Relaxed structures from a DFT study of these cases, among others:
- the reaction HfH2* + F* + H2(g) → HfH3* + HF(g) at a top Hf atom (originally bonded to 6 F) on HfF4(100)
- the reaction HfH3* + F* → Hf vacancy + HfH3F(g) at a top Hf atom (originally bonded to 6 F) on HfF4(100)
- the reaction Hf* + 4 F* → Hf vacancy + HfF4(g) at a top Hf atom (originally bonded to 6 F) on HfF4(100)
- the reaction Hf* + 4 F* + 3 H2(g) → Hf vacancy + HfH3F(g) + 3 HF(g) at a top Hf atom (originally bonded to 6 F) on HfF4(100)
- the etch reaction HfF4(s) + 3 H2(g) → HfH3F(g) + 3 HF(g) of bulk HfF4 (C2/c)
- the reaction HfH2* + F* + SiH4(g) → HfH3* + SiH3F(g) at a top Hf atom (originally bonded to 6 F) on HfF4(100)
- the reaction Hf* + 4 F* + 3 SiH4(g) → Hf vacancy + HfH3F(g) + 3 SiH3F(g) at a top Hf atom (originally bonded to 6 F) on HfF4(100)
- a top Hf atom (originally bonded to 6 F) carrying 2 H (the surface has 2 F fewer) on HfF4(100)

They can include metastable forms and reference structures, such as a clean host or a free molecule. Learned potentials proposed many of the starting structures, and made any amorphous part.

A slab (F125H3Hf32), relaxed in r2SCAN+rVV10 with the first 54 atoms held:
160
Lattice="12.5099 0 0 -3.1301 12.1119 0 0 0 32.5" pbc="T T F"
F 6.862 3.337 6
F -0.847 4.198 6.009
F -0.958 9.393 6
F 3.844 10.254 6.009
F 12.185 1.041 6.611
F 3.534 3.062 6.595
F 4.365 7.097 6.611
F 8.224 9.118 6.595
F 9.27 5.714 6.898
F 1.45 11.769 6.898
F 7.005 0.626 7.086
F -0.815 6.682 7.086
F 9.272 3.13 7.294
F 1.452 9.186 7.294
Hf 7.364 2.529 7.61
Hf 10.753 4.718 7.566
Hf -0.456 8.585 7.61
Hf 2.933 10.774 7.566
F 1.586 2.205 8.095
F 6.276 8.261 8.095
F 4.196 5.037 8.199
F 8.885 11.093 8.199
F 5.468 2.561 8.308
F 10.158 8.617 8.308
F 11.482 2.902 8.389
F 3.661 8.958 8.389
Hf -0.117 1.059 8.47
Hf 3.429 3.119 8.461
Hf 4.573 7.115 8.47
Hf 8.118 9.175 8.461
F 7.421 4.031 8.985
F -0.319 5.206 9.028
F -0.399 10.087 8.985
F 4.371 11.262 9.028
F 1.973 4.347 9.243
F 6.662 10.404 9.243
F 10.512 0.708 9.254
F 3.602 1.217 9.28
F 8.157 1.512 9.276
F 6.129 6.044 9.302
F 2.691 6.764 9.254
F 8.292 7.274 9.28
F 0.337 7.568 9.277
F -1.691 12.1 9.302
F 9.638 5.04 9.384
F 1.818 11.096 9.384
F 0.243 1.979 10.409
F 4.248 3.604 10.396
Hf 7.881 5.522 10.368
Hf 1.084 5.927 10.354
F 4.932 8.034 10.41
F 8.938 9.661 10.396
Hf 0.06 11.578 10.368
Hf 5.774 11.983 10.354
F 7.16 0.3 11.418
F 6.291 4.601 11.424
F 2.784 5.398 11.406
F -0.667 6.365 11.407
F 0.836 9.963 11.447
F -1.536 10.657 11.414
F 7.465 11.452 11.414
F 4.661 0.403 11.5
F 2.286 0.922 11.519
F 9.442 1.508 11.52
F 8.668 3.915 11.466
F 0.61 4.205 11.451
F 9.356 6.444 11.501
F 6.981 6.979 11.526
F 1.619 7.559 11.529
F 5.302 10.254 11.455
F -0.001 0.39 12.34
Hf 0.915 2.276 12.333
Hf 4.387 4.428 12.31
F 4.695 6.445 12.339
Hf 5.603 8.324 12.337
Hf 9.07 10.484 12.311
F 2.79 3.081 12.362
F 7.47 9.136 12.379
F 5.175 2.58 12.741
F 11.423 2.567 12.713
F 3.602 8.625 12.716
F 9.854 8.628 12.739
F 2.511 10.813 13.031
Hf 5.957 0.715 13.113
F 7.557 2.053 13.09
Hf 9.433 2.864 13.129
F 10.345 4.753 13.087
Hf 10.657 6.768 13.108
F -0.271 8.14 13.082
Hf 1.606 8.938 13.118
F 0.907 3.614 13.929
F 3.167 4.932 13.944
F -0.189 5.807 13.927
F 5.57 9.663 13.94
F -2.137 10.819 13.92
F 4.024 0.529 13.998
F 9.707 0.97 14.037
F 1.603 1.217 14.022
F 8.082 4.172 14.011
F 5.674 4.777 13.96
F 8.727 6.59 13.986
F 0.259 10.263 13.997
F 7.85 10.974 13.973
F 4.438 11.813 13.973
F 1.919 7.085 14.061
F 6.269 7.262 14.061
F 6.088 1.454 15.036
F 10.193 3.183 15.04
F -1.69 7.476 15.046
F 2.343 9.327 15.037
Hf 1.451 5.285 15.077
Hf 7.171 5.681 15.099
Hf 6.102 11.309 15.084
Hf -0.683 11.746 15.08
F 2.334 3.716 16.049
F 7.014 9.709 16.022
F -0.166 4.428 16.131
F 8.3 0.731 16.179
F 6.753 3.913 16.193
F 8.931 5.197 16.187
H 5.561 5.915 16.243
H 2.866 6.045 16.235
F -1.093 9.962 16.154
F 4.519 10.412 16.212
F 1.046 11.31 16.22
F -2.447 12.068 16.15
F 0.592 6.805 16.254
F 2.786 1.202 16.386
F 7.556 7.215 16.379
F 7.452 12.098 16.467
Hf 6.886 2.013 16.982
Hf 10.481 4.103 16.972
Hf -0.93 8.057 16.979
Hf 2.601 10.205 16.981
F 11.533 2.268 17.114
F 4.87 2.4 17.079
F 3.389 8.245 17.116
F 9.57 8.47 17.05
F 8.811 2.88 17.236
F 6.181 0.081 17.342
F 10.907 6.119 17.339
F 0.913 9.019 17.272
Hf 4.214 6.503 17.577
Hf 12.021 0.442 17.839
Hf 7.638 8.78 17.837
Hf 2.902 2.684 17.859
F 4 4.534 17.936
F 5.816 7.643 18.001
F 8.91 10.56 18.141
F 1.273 1.244 18.37
F 1.533 3.845 18.51
F 6.457 10.093 18.567
F 6.865 2.205 18.842
F 10.57 4.013 18.837
F -1.008 8.253 18.84
F 2.736 10.098 18.844
H 3.853 6.582 19.348
F 11.077 0.724 19.427
F 8.204 7.828 19.355
F 3.655 2.035 19.45

A slab (F125H3Hf32), relaxed in r2SCAN+rVV10 with the first 54 atoms held:
160
Lattice="12.5099 0 0 -3.1301 12.1119 0 0 0 32.5" pbc="T T F"
F 6.862 3.337 6
F -0.847 4.198 6.009
F -0.958 9.393 6
F 3.844 10.254 6.009
F 12.185 1.041 6.611
F 3.534 3.062 6.595
F 4.365 7.097 6.611
F 8.224 9.118 6.595
F 9.27 5.714 6.898
F 1.45 11.769 6.898
F 7.005 0.626 7.086
F -0.815 6.682 7.086
F 9.272 3.13 7.294
F 1.452 9.186 7.294
Hf 7.364 2.529 7.61
Hf 10.753 4.718 7.566
Hf -0.456 8.585 7.61
Hf 2.933 10.774 7.566
F 1.586 2.205 8.095
F 6.276 8.261 8.095
F 4.196 5.037 8.199
F 8.885 11.093 8.199
F 5.468 2.561 8.308
F 10.158 8.617 8.308
F 11.482 2.902 8.389
F 3.661 8.958 8.389
Hf -0.117 1.059 8.47
Hf 3.429 3.119 8.461
Hf 4.573 7.115 8.47
Hf 8.118 9.175 8.461
F 7.421 4.031 8.985
F -0.319 5.206 9.028
F -0.399 10.087 8.985
F 4.371 11.262 9.028
F 1.973 4.347 9.243
F 6.662 10.404 9.243
F 10.512 0.708 9.254
F 3.602 1.217 9.28
F 8.157 1.512 9.276
F 6.129 6.044 9.302
F 2.691 6.764 9.254
F 8.292 7.274 9.28
F 0.337 7.568 9.277
F -1.691 12.1 9.302
F 9.638 5.04 9.384
F 1.818 11.096 9.384
F 0.243 1.979 10.409
F 4.248 3.604 10.396
Hf 7.881 5.522 10.368
Hf 1.084 5.927 10.354
F 4.932 8.034 10.41
F 8.938 9.661 10.396
Hf 0.06 11.578 10.368
Hf 5.774 11.983 10.354
F 7.155 0.349 11.419
F 8.652 3.868 11.405
F 6.283 4.624 11.447
F 2.799 5.403 11.401
F -0.669 6.316 11.403
F 6.966 7.022 11.431
F -1.527 10.642 11.412
F 7.479 11.471 11.402
F 4.676 0.393 11.493
F 2.289 0.919 11.521
F 0.63 4.195 11.463
F 1.65 7.563 11.506
F 0.858 9.992 11.48
F 5.292 10.275 11.466
F 9.41 1.498 11.553
F 9.304 6.434 11.573
F 0.02 0.381 12.343
Hf 0.911 2.271 12.346
Hf 4.377 4.424 12.32
Hf 5.615 8.322 12.324
F 7.463 9.172 12.335
Hf 9.082 10.483 12.302
F 2.788 3.072 12.371
F 4.696 6.453 12.398
F 11.419 2.54 12.745
F 3.605 8.635 12.709
F 5.169 2.562 12.763
F 9.822 8.624 12.752
F -0.27 8.131 12.929
F 10.397 4.735 12.98
Hf 5.958 0.696 13.115
Hf 9.412 2.905 13.112
Hf 10.665 6.779 13.131
Hf 1.608 8.912 13.125
F 2.492 10.806 13.116
F 7.541 2.086 13.24
F 8.083 4.377 13.82
F 3.954 0.466 13.923
F 0.889 3.624 13.949
F 3.123 4.917 13.944
F 6.54 7.213 13.872
F -2.104 10.812 13.93
F 4.528 11.789 13.856
F 1.599 1.228 14.047
F 5.616 4.742 13.987
F -0.276 5.807 14.05
F 1.838 7.044 14.043
F 5.609 9.595 13.973
F 7.87 10.983 13.957
F 9.75 1.019 14.065
F 0.252 10.132 14.117
F 8.957 6.568 14.257
F 10.075 3.293 15.044
F -1.506 7.746 14.985
F 2.411 9.223 15.047
Hf 6.128 11.325 15.045
F 5.992 1.194 15.091
Hf 1.425 5.267 15.115
Hf 7.11 5.657 15.131
Hf -0.658 11.731 15.096
H 5.078 6.484 15.465
F 6.862 3.585 15.802
F 7.047 9.779 16.047
F 0.683 0.025 16.131
F 8.284 0.716 16.134
F 2.354 3.72 16.102
F -0.187 4.379 16.185
H 2.912 6.053 16.17
F 4.542 10.428 16.164
F 1.142 11.27 16.175
F 0.613 6.754 16.336
F 7.416 7.32 16.322
F -1.085 10.073 16.332
F 2.863 1.166 16.419
F 8.718 5.151 16.381
F 10.573 0.038 16.463
H 6.144 5.411 16.886
Hf 6.867 1.947 16.975
Hf 10.407 4.12 16.992
Hf -0.913 8.083 16.963
F 9.562 8.458 17.021
Hf 2.668 10.128 16.965
F 4.868 2.55 17.063
F 3.595 8.184 17.129
F 11.464 2.293 17.186
F 10.824 6.15 17.15
Hf 4.53 6.374 17.206
F 0.963 8.978 17.249
F 8.8 2.813 17.308
F 6.204 0.026 17.43
Hf 12.023 0.454 17.818
Hf 7.639 8.776 17.839
Hf 2.904 2.671 17.883
F 3.939 4.702 18.085
F 8.883 10.567 18.103
F 5.837 7.53 18.212
F 1.296 1.257 18.347
F 1.552 3.819 18.575
F 6.418 10.049 18.57
F 6.793 2.274 18.821
F -1.003 8.173 18.835
F 2.794 9.981 18.831
F 10.533 4.147 18.857
F 8.288 7.897 19.369
F 11.185 0.693 19.474
F 3.712 2.049 19.457

A slab (F125H3Hf32), relaxed in r2SCAN+rVV10 with the first 54 atoms held:
160
Lattice="12.5099 0 0 -3.1301 12.1119 0 0 0 32.5" pbc="T T F"
F 6.862 3.337 6
F -0.847 4.198 6.009
F -0.958 9.393 6
F 3.844 10.254 6.009
F 12.185 1.041 6.611
F 3.534 3.062 6.595
F 4.365 7.097 6.611
F 8.224 9.118 6.595
F 9.27 5.714 6.898
F 1.45 11.769 6.898
F 7.005 0.626 7.086
F -0.815 6.682 7.086
F 9.272 3.13 7.294
F 1.452 9.186 7.294
Hf 7.364 2.529 7.61
Hf 10.753 4.718 7.566
Hf -0.456 8.585 7.61
Hf 2.933 10.774 7.566
F 1.586 2.205 8.095
F 6.276 8.261 8.095
F 4.196 5.037 8.199
F 8.885 11.093 8.199
F 5.468 2.561 8.308
F 10.158 8.617 8.308
F 11.482 2.902 8.389
F 3.661 8.958 8.389
Hf -0.117 1.059 8.47
Hf 3.429 3.119 8.461
Hf 4.573 7.115 8.47
Hf 8.118 9.175 8.461
F 7.421 4.031 8.985
F -0.319 5.206 9.028
F -0.399 10.087 8.985
F 4.371 11.262 9.028
F 1.973 4.347 9.243
F 6.662 10.404 9.243
F 10.512 0.708 9.254
F 3.602 1.217 9.28
F 8.157 1.512 9.276
F 6.129 6.044 9.302
F 2.691 6.764 9.254
F 8.292 7.274 9.28
F 0.337 7.568 9.277
F -1.691 12.1 9.302
F 9.638 5.04 9.384
F 1.818 11.096 9.384
F 0.243 1.979 10.409
F 4.248 3.604 10.396
Hf 7.881 5.522 10.368
Hf 1.084 5.927 10.354
F 4.932 8.034 10.41
F 8.938 9.661 10.396
Hf 0.06 11.578 10.368
Hf 5.774 11.983 10.354
F 7.161 0.349 11.421
F 6.275 4.614 11.429
F 2.778 5.392 11.44
F -0.682 6.346 11.367
F 6.969 7.007 11.44
F 0.855 9.969 11.443
F -1.52 10.642 11.415
F 7.473 11.469 11.404
F 4.675 0.386 11.491
F 2.286 0.925 11.511
F 9.41 1.522 11.545
F 8.648 3.91 11.467
F 0.616 4.199 11.489
F 1.654 7.556 11.505
F 5.296 10.272 11.463
F 9.32 6.434 11.555
F 0.01 0.383 12.32
Hf 0.903 2.272 12.346
Hf 4.383 4.411 12.33
Hf 5.626 8.309 12.327
F 7.475 9.16 12.323
Hf 9.086 10.482 12.29
F 2.783 3.07 12.375
F 4.689 6.433 12.402
F 5.169 2.539 12.739
F 3.624 8.622 12.706
F 11.426 2.557 12.786
F 9.838 8.63 12.759
F -0.263 8.151 12.965
F 2.525 10.799 13.032
Hf 5.973 0.691 13.12
Hf 9.397 2.907 13.148
F 10.39 4.736 13.076
Hf 10.653 6.775 13.125
Hf 1.626 8.918 13.086
F 7.535 2.072 13.234
F -0.125 5.834 13.822
F 4.009 0.473 13.911
F 6.504 7.214 13.883
F -2.097 10.814 13.925
F 7.902 10.979 13.94
F 4.514 11.785 13.889
F 9.752 0.981 14.013
F 1.606 1.179 13.998
F 0.949 3.565 14.04
F 8.059 4.294 13.987
F 5.637 4.677 13.958
F 3.127 4.827 14.046
F 5.637 9.61 13.95
F 0.285 10.185 14.039
F 1.918 7.081 14.066
F 8.93 6.556 14.198
F -1.499 7.594 15.019
F 2.393 9.303 14.998
Hf 6.16 11.319 15.023
Hf -0.614 11.713 15.044
F 6.028 1.209 15.133
F 10.012 3.193 15.093
Hf 1.393 5.323 15.08
Hf 7.019 5.678 15.222
H 5.157 6.301 15.483
F -0.451 4.548 15.923
F 7.118 9.823 16.015
F 8.376 0.711 16.145
F 2.936 1.358 16.141
F 6.67 3.579 16.055
F 4.59 10.41 16.127
F 0.84 0.033 16.19
H 2.89 6.064 16.16
F -1.058 10.018 16.221
F 1.124 11.314 16.23
F 0.579 6.739 16.343
F 7.469 7.386 16.279
F 10.675 0.094 16.396
F 8.685 5.162 16.423
F 1.79 3.891 16.609
Hf 2.697 10.091 16.94
Hf 6.973 1.861 17.044
Hf 10.368 4.162 16.98
F 4.228 4.271 17.032
Hf -0.928 8.087 16.993
F 3.613 8.206 16.965
F 9.571 8.515 17.029
F 11.534 2.372 17.096
H 6.25 5.584 17.078
F 0.967 8.967 17.196
F 8.83 2.806 17.337
F 10.786 6.191 17.317
Hf 4.483 6.389 17.308
F 3.228 12.024 17.444
F 4.905 1.943 17.529
Hf 3.08 2.73 17.646
Hf 12.091 0.545 17.758
Hf 7.631 8.844 17.826
F 5.833 7.734 18.106
F 8.944 10.672 18.077
F 1.368 1.547 18.172
F 6.488 10.22 18.51
F 10.658 4.084 18.833
F 2.797 9.882 18.803
F 7.005 2.099 18.908
F 3.529 5.863 18.869
F -0.98 8.31 18.855
F 8.287 8.017 19.383
F 11.42 0.839 19.478
F 3.151 2.975 19.491

A slab (F125H3Hf32), relaxed in r2SCAN+rVV10 with the first 54 atoms held:
160
Lattice="12.5099 0 0 -3.1301 12.1119 0 0 0 32.5" pbc="T T F"
F 6.862 3.337 6
F -0.847 4.198 6.009
F -0.958 9.393 6
F 3.844 10.254 6.009
F 12.185 1.041 6.611
F 3.534 3.062 6.595
F 4.365 7.097 6.611
F 8.224 9.118 6.595
F 9.27 5.714 6.898
F 1.45 11.769 6.898
F 7.005 0.626 7.086
F -0.815 6.682 7.086
F 9.272 3.13 7.294
F 1.452 9.186 7.294
Hf 7.364 2.529 7.61
Hf 10.753 4.718 7.566
Hf -0.456 8.585 7.61
Hf 2.933 10.774 7.566
F 1.586 2.205 8.095
F 6.276 8.261 8.095
F 4.196 5.037 8.199
F 8.885 11.093 8.199
F 5.468 2.561 8.308
F 10.158 8.617 8.308
F 11.482 2.902 8.389
F 3.661 8.958 8.389
Hf -0.117 1.059 8.47
Hf 3.429 3.119 8.461
Hf 4.573 7.115 8.47
Hf 8.118 9.175 8.461
F 7.421 4.031 8.985
F -0.319 5.206 9.028
F -0.399 10.087 8.985
F 4.371 11.262 9.028
F 1.973 4.347 9.243
F 6.662 10.404 9.243
F 10.512 0.708 9.254
F 3.602 1.217 9.28
F 8.157 1.512 9.276
F 6.129 6.044 9.302
F 2.691 6.764 9.254
F 8.292 7.274 9.28
F 0.337 7.568 9.277
F -1.691 12.1 9.302
F 9.638 5.04 9.384
F 1.818 11.096 9.384
F 0.243 1.979 10.409
F 4.248 3.604 10.396
Hf 7.881 5.522 10.368
Hf 1.084 5.927 10.354
F 4.932 8.034 10.41
F 8.938 9.661 10.396
Hf 0.06 11.578 10.368
Hf 5.774 11.983 10.354
F 7.122 0.349 11.366
F 8.636 3.872 11.401
F 2.789 5.4 11.415
F -0.652 6.333 11.411
F 6.962 7.035 11.398
F -1.522 10.629 11.419
F 7.474 11.47 11.428
F 4.659 0.38 11.511
F 2.278 0.902 11.534
F 0.621 4.191 11.454
F 6.28 4.635 11.454
F 1.666 7.582 11.486
F 0.888 9.995 11.47
F 5.294 10.272 11.479
F 9.396 1.496 11.552
F 9.305 6.45 11.565
Hf 0.899 2.266 12.34
Hf 4.377 4.423 12.326
Hf 5.628 8.31 12.33
F 7.474 9.171 12.32
Hf 9.088 10.476 12.306
F 0.01 0.373 12.356
F 2.775 3.063 12.36
F 4.688 6.455 12.401
F 11.408 2.532 12.727
F 5.167 2.563 12.756
F 3.628 8.645 12.774
F 9.83 8.627 12.771
F 10.405 4.733 12.918
F -0.258 8.124 12.967
Hf 5.972 0.7 13.089
Hf 9.4 2.937 13.105
Hf 10.66 6.774 13.138
Hf 1.61 8.903 13.118
F 7.533 2.097 13.183
F 2.519 10.809 13.189
F 4.629 11.813 13.699
F 6.603 7.19 13.808
F 0.845 3.629 13.925
F 8.069 4.338 13.877
F 3.984 0.546 13.96
F 5.598 4.749 14.001
F 3.129 4.859 13.957
F 1.844 6.967 13.964
F 5.696 9.563 14.024
F 0.239 10.228 13.989
F -2.126 10.822 13.953
F 7.869 10.91 14.022
F 9.755 1.06 14.067
F 1.572 1.227 14.074
F -0.31 5.789 14.084
F 9.004 6.513 14.248
F 10.117 3.351 15.025
F -1.506 7.757 15.013
Hf 6.103 11.37 14.992
F 6.121 1.148 15.063
Hf 1.422 5.23 15.092
F 2.204 9.126 15.082
Hf -0.628 11.742 15.081
Hf 7.043 5.68 15.201
H 5.371 6.587 15.605
F 6.773 3.64 15.898
F 4.348 10.526 15.887
F 2.26 3.602 16.044
F 8.347 0.679 16.202
F -0.182 4.437 16.216
F 7.638 7.458 16.162
F 1.175 11.266 16.151
F -2.403 11.984 16.233
F 10.694 0.116 16.273
F 2.933 5.982 16.299
F 0.645 6.8 16.281
F -0.952 10.022 16.272
F 8.702 5.195 16.435
F 2.821 1.123 16.455
F 6.696 9.979 16.467
Hf 6.886 1.935 16.985
F 4.883 2.348 17.001
Hf 10.389 4.18 16.969
Hf -0.795 8.083 16.951
F 3.688 8.262 16.998
F 9.661 8.58 17.009
Hf 2.685 10.109 16.964
F 11.463 2.357 17.127
H 6.304 5.581 17.106
F 10.825 6.205 17.155
F 8.815 2.828 17.26
F 1.019 8.975 17.423
F 6.244 0.016 17.452
Hf 4.55 6.426 17.465
Hf 7.806 8.75 17.691
Hf 11.998 0.553 17.753
Hf 2.968 2.702 17.861
F 4.141 4.489 17.948
F 5.997 7.903 18.014
F 8.573 10.629 18.147
F 1.206 1.37 18.339
F 1.685 3.911 18.586
F 6.81 2.304 18.82
F 10.521 4.165 18.836
F -1.042 8.175 18.814
F 3.026 9.997 18.809
H 4.17 6.735 19.227
F 10.999 0.73 19.334
F 3.671 1.883 19.399
F 8.229 8.14 19.407

A slab (F125H3Hf32), relaxed in r2SCAN+rVV10 with the first 54 atoms held:
160
Lattice="12.5099 0 0 -3.1301 12.1119 0 0 0 32.5" pbc="T T F"
F 6.862 3.337 6
F -0.847 4.198 6.009
F -0.958 9.393 6
F 3.844 10.254 6.009
F 12.185 1.041 6.611
F 3.534 3.062 6.595
F 4.365 7.097 6.611
F 8.224 9.118 6.595
F 9.27 5.714 6.898
F 1.45 11.769 6.898
F 7.005 0.626 7.086
F -0.815 6.682 7.086
F 9.272 3.13 7.294
F 1.452 9.186 7.294
Hf 7.364 2.529 7.61
Hf 10.753 4.718 7.566
Hf -0.456 8.585 7.61
Hf 2.933 10.774 7.566
F 1.586 2.205 8.095
F 6.276 8.261 8.095
F 4.196 5.037 8.199
F 8.885 11.093 8.199
F 5.468 2.561 8.308
F 10.158 8.617 8.308
F 11.482 2.902 8.389
F 3.661 8.958 8.389
Hf -0.117 1.059 8.47
Hf 3.429 3.119 8.461
Hf 4.573 7.115 8.47
Hf 8.118 9.175 8.461
F 7.421 4.031 8.985
F -0.319 5.206 9.028
F -0.399 10.087 8.985
F 4.371 11.262 9.028
F 1.973 4.347 9.243
F 6.662 10.404 9.243
F 10.512 0.708 9.254
F 3.602 1.217 9.28
F 8.157 1.512 9.276
F 6.129 6.044 9.302
F 2.691 6.764 9.254
F 8.292 7.274 9.28
F 0.337 7.568 9.277
F -1.691 12.1 9.302
F 9.638 5.04 9.384
F 1.818 11.096 9.384
F 0.243 1.979 10.409
F 4.248 3.604 10.396
Hf 7.881 5.522 10.368
Hf 1.084 5.927 10.354
F 4.932 8.034 10.41
F 8.938 9.661 10.396
Hf 0.06 11.578 10.368
Hf 5.774 11.983 10.354
F 7.164 0.303 11.43
F 8.661 3.907 11.448
F 6.284 4.6 11.411
F 2.78 5.407 11.425
F -0.656 6.357 11.436
F 0.839 9.957 11.435
F -1.534 10.658 11.413
F 7.471 11.463 11.422
F 4.659 0.385 11.517
F 2.285 0.927 11.507
F 9.444 1.517 11.504
F 0.616 4.203 11.455
F 9.348 6.443 11.521
F 6.974 6.976 11.515
F 1.623 7.572 11.501
F 5.303 10.258 11.452
Hf 0.92 2.275 12.341
Hf 4.385 4.424 12.31
Hf 5.608 8.324 12.335
F 7.474 9.138 12.348
Hf 9.078 10.484 12.309
F 0.005 0.394 12.37
F 2.789 3.086 12.354
F 4.696 6.443 12.369
F 5.174 2.566 12.724
F 11.428 2.573 12.715
F 3.608 8.623 12.71
F 9.855 8.626 12.735
F 2.526 10.804 13.041
Hf 5.962 0.71 13.129
F 7.563 2.051 13.106
Hf 9.431 2.868 13.109
F 10.339 4.752 13.065
Hf 10.644 6.771 13.138
F -0.265 8.117 13.101
Hf 1.607 8.929 13.095
F 0.911 3.622 13.944
F 5.691 4.739 13.919
F 5.594 9.674 13.93
F 0.25 10.265 13.949
F -2.125 10.812 13.92
F 4.064 0.525 14.028
F 9.732 0.949 13.992
F 1.682 1.227 14.007
F 8.066 4.199 13.965
F 3.187 4.869 14.006
F -0.257 5.804 14.012
F 8.732 6.58 14.039
F 1.916 7.02 13.992
F 6.341 7.274 14.027
F 7.877 10.919 13.987
F 4.438 11.832 14.01
F 10.136 3.181 15.021
F 2.316 9.25 15.005
F 6.098 1.501 15.06
Hf 1.452 5.303 15.086
Hf 7.137 5.651 15.09
F -1.737 7.57 15.067
Hf 6.143 11.322 15.075
Hf -0.66 11.723 15.087
F 0.713 0.074 16.069
F 5.338 6.062 16.077
F 6.953 9.687 16.094
F 8.376 0.758 16.193
F 2.218 3.703 16.165
F 6.735 3.898 16.184
F -0.158 4.445 16.192
F 8.9 5.154 16.166
F 0.565 6.852 16.214
F -1.098 9.959 16.17
F 4.558 10.438 16.188
F 1.077 11.207 16.167
H 2.808 6.041 16.307
F 2.92 1.136 16.448
F 7.543 12.055 16.398
F 7.547 7.129 16.492
H 3.484 8.308 16.878
Hf 6.932 1.984 16.988
F 11.388 2.24 17.049
Hf 10.472 4.08 16.966
Hf -0.912 8.07 16.999
Hf 2.666 10.091 16.951
F 4.896 2.513 17.161
F 9.533 8.574 17.187
F 6.186 0.062 17.273
F 8.776 2.904 17.313
F 10.854 6.152 17.271
F 0.953 8.983 17.346
Hf 4.132 6.611 17.748
Hf 2.993 2.654 17.808
Hf 7.602 8.677 17.817
Hf 12.106 0.424 17.874
F 5.629 8.229 17.983
F 1.092 2.023 18.119
F 3.431 4.582 18.198
F 8.022 10.574 18.327
F -2.054 11.553 18.566
H 5.547 5.873 18.662
F 10.646 4.079 18.83
F 3.035 9.997 18.783
F 6.847 2.074 18.854
F -0.998 8.156 18.864
F 2.947 7.064 19.128
F 11.19 0.937 19.43
F 3.444 1.994 19.499
F 7.974 7.909 19.481
